Relaxed structures from a DFT study of monolayer PtS2 on a polar monolayer of α-In2Se3-type Ga2S3; 1×1 on 1×1 cells, the polar layer strained to fit

They can include metastable forms, forms that only their symmetry keeps from distorting, and reference structures, such as a clean host or a free molecule. Many lattices were held, and may come from another functional.

A free-standing sheet (2 Ga and 3 S atoms), relaxed in r2SCAN+rVV10:
5
Lattice="3.0547 -1.7636 0 3.0547 1.7636 0 0 0 20" pbc="T T F"
S 0 0 7.013
Ga 2.036 0 8.089
S 2.036 0 10.276
Ga 4.073 0 11.831
S 0 0 12.985

A free-standing sheet (2 Ga and 3 S atoms), relaxed in rev-vdW-DF2:
5
Lattice="3.0714 -1.7733 0 3.0714 1.7733 0 0 0 20" pbc="T T F"
S 0 0 6.985
Ga 2.048 0 8.079
S 2.048 0 10.286
Ga 4.095 0 11.842
S 0 0 13.013

A free-standing sheet (2 Ga, 1 Pt and 5 S atoms), loosely relaxed in rev-vdW-DF2:
8
Lattice="3.0714 -1.7733 0 3.0714 1.7733 0 0 0 26" pbc="T T F"
S 4.095 0 6.933
Ga 0 0 8.027
S 0 0 10.235
Ga 2.048 0 11.791
S 4.095 0 12.965
S 4.095 0 16.583
Pt 0 0 17.832
S 2.048 0 19.081

A free-standing sheet (2 Ga, 1 Pt and 5 S atoms), loosely relaxed in rev-vdW-DF2:
8
Lattice="3.0714 -1.7733 0 3.0714 1.7733 0 0 0 26" pbc="T T F"
S 4.095 0 7.247
Ga 0 0 8.341
S 0 0 10.549
Ga 2.048 0 12.103
S 4.095 0 13.279
S 2.048 0 16.277
Pt 4.095 0 17.523
S 0 0 18.775

A free-standing sheet (2 Ga, 1 Pt and 5 S atoms), loosely relaxed in rev-vdW-DF2:
8
Lattice="3.0714 -1.7733 0 3.0714 1.7733 0 0 0 26" pbc="T T F"
S 4.095 0 7.269
Ga 0 0 8.363
S 0 0 10.572
Ga 2.048 0 12.126
S 4.095 0 13.299
S 2.048 0 16.243
Pt 0 0 17.485
S 4.095 0 18.739

A free-standing sheet (2 Ga, 1 Pt and 5 S atoms), loosely relaxed in rev-vdW-DF2:
8
Lattice="3.0714 -1.7733 0 3.0714 1.7733 0 0 0 26" pbc="T T F"
S 4.095 0 7.252
Ga 0 0 8.345
S 0 0 10.554
Ga 2.048 0 12.109
S 4.095 0 13.282
S 0 0 16.269
Pt 4.095 0 17.516
S 2.048 0 18.768

A free-standing sheet (2 Ga, 1 Pt and 5 S atoms), loosely relaxed in rev-vdW-DF2:
8
Lattice="3.0714 -1.7733 0 3.0714 1.7733 0 0 0 26" pbc="T T F"
S 4.095 0 6.937
Ga 0 0 8.031
S 0 0 10.238
Ga 2.048 0 11.794
S 4.095 0 12.969
S 4.095 0 16.576
Pt 2.048 0 17.826
S 0 0 19.075

A free-standing sheet (2 Ga, 1 Pt and 5 S atoms), relaxed in r2SCAN+rVV10:
8
Lattice="3.0547 -1.7636 0 3.0547 1.7636 0 0 0 26" pbc="T T F"
S 4.073 0 7.269
Ga 0 0 8.344
S 0 0 10.531
Ga 2.036 0 12.085
S 4.073 0 13.239
S 0 0 16.265
Pt 2.036 0 17.507
S 4.073 0 18.758

A free-standing sheet (2 Ga, 1 Pt and 5 S atoms), loosely relaxed in rev-vdW-DF2:
8
Lattice="3.0714 -1.7733 0 3.0714 1.7733 0 0 0 26" pbc="T T F"
S 2.048 0 7.247
Ga 0 0 8.418
S 4.095 0 9.974
Ga 4.095 0 12.182
S 2.048 0 13.275
S 4.095 0 16.28
Pt 0 0 17.524
S 2.048 0 18.777

A free-standing sheet (2 Ga, 1 Pt and 5 S atoms), loosely relaxed in rev-vdW-DF2:
8
Lattice="3.0714 -1.7733 0 3.0714 1.7733 0 0 0 26" pbc="T T F"
S 2.048 0 6.912
Ga 0 0 8.083
S 4.095 0 9.639
Ga 4.095 0 11.846
S 2.048 0 12.942
S 2.048 0 16.619
Pt 4.095 0 17.868
S 0 0 19.118

A free-standing sheet (2 Ga, 1 Pt and 5 S atoms), loosely relaxed in rev-vdW-DF2:
8
Lattice="3.0714 -1.7733 0 3.0714 1.7733 0 0 0 26" pbc="T T F"
S 2.048 0 7.242
Ga 0 0 8.413
S 4.095 0 9.969
Ga 4.095 0 12.176
S 2.048 0 13.27
S 0 0 16.287
Pt 2.048 0 17.534
S 4.095 0 18.785

A free-standing sheet (2 Ga, 1 Pt and 5 S atoms), loosely relaxed in rev-vdW-DF2:
8
Lattice="3.0714 -1.7733 0 3.0714 1.7733 0 0 0 26" pbc="T T F"
S 2.048 0 6.914
Ga 0 0 8.085
S 4.095 0 9.641
Ga 4.095 0 11.848
S 2.048 0 12.944
S 2.048 0 16.615
Pt 0 0 17.865
S 4.095 0 19.114

A free-standing sheet (2 Ga, 1 Pt and 5 S atoms), loosely relaxed in rev-vdW-DF2:
8
Lattice="3.0714 -1.7733 0 3.0714 1.7733 0 0 0 26" pbc="T T F"
S 2.048 0 7.227
Ga 0 0 8.399
S 4.095 0 9.955
Ga 4.095 0 12.162
S 2.048 0 13.258
S 4.095 0 16.31
Pt 2.048 0 17.557
S 0 0 18.808

A free-standing sheet (2 Ga, 1 Pt and 5 S atoms), relaxed in r2SCAN+rVV10:
8
Lattice="3.0547 -1.7636 0 3.0547 1.7636 0 0 0 26" pbc="T T F"
S 2.036 0 7.254
Ga 0 0 8.409
S 4.073 0 9.963
Ga 4.073 0 12.15
S 2.036 0 13.223
S 0 0 16.289
Pt 4.073 0 17.531
S 2.036 0 18.782

A free-standing sheet (2 Ga, 1 Pt and 5 S atoms), relaxed in rev-vdW-DF2:
8
Lattice="3.0714 -1.7733 0 3.0714 1.7733 0 0 0 26" pbc="T T F"
S 4.095 0 7.291
Ga 0 0 8.384
S 0 0 10.593
Ga 2.048 0 12.147
S 4.095 0 13.321
S 0 0 16.207
Pt 2.048 0 17.449
S 4.095 0 18.703

A free-standing sheet (2 Ga, 1 Pt and 5 S atoms), relaxed in rev-vdW-DF2:
8
Lattice="3.0714 -1.7733 0 3.0714 1.7733 0 0 0 26" pbc="T T F"
S 2.048 0 7.267
Ga 0 0 8.438
S 4.095 0 9.994
Ga 4.095 0 12.201
S 2.048 0 13.295
S 0 0 16.248
Pt 4.095 0 17.49
S 2.048 0 18.744

A free-standing sheet (2 Ga and 3 S atoms), relaxed in optB86b-vdW:
5
Lattice="3.0691 -1.7719 0 3.0691 1.7719 0 0 0 20" pbc="T T F"
S 0 0 6.987
Ga 2.046 0 8.081
S 2.046 0 10.286
Ga 4.092 0 11.841
S 0 0 13.011

A free-standing sheet (2 Ga, 1 Pt and 5 S atoms), relaxed in optB86b-vdW:
8
Lattice="3.0691 -1.7719 0 3.0691 1.7719 0 0 0 26" pbc="T T F"
S 4.092 0 7.283
Ga 0 0 8.377
S 0 0 10.583
Ga 2.046 0 12.137
S 4.092 0 13.309
S 0 0 16.218
Pt 2.046 0 17.462
S 4.092 0 18.716

A free-standing sheet (2 Ga, 1 Pt and 5 S atoms), relaxed in optB86b-vdW:
8
Lattice="3.0691 -1.7719 0 3.0691 1.7719 0 0 0 26" pbc="T T F"
S 2.046 0 7.263
Ga 0 0 8.435
S 4.092 0 9.989
Ga 4.092 0 12.195
S 2.046 0 13.288
S 0 0 16.251
Pt 4.092 0 17.495
S 2.046 0 18.749
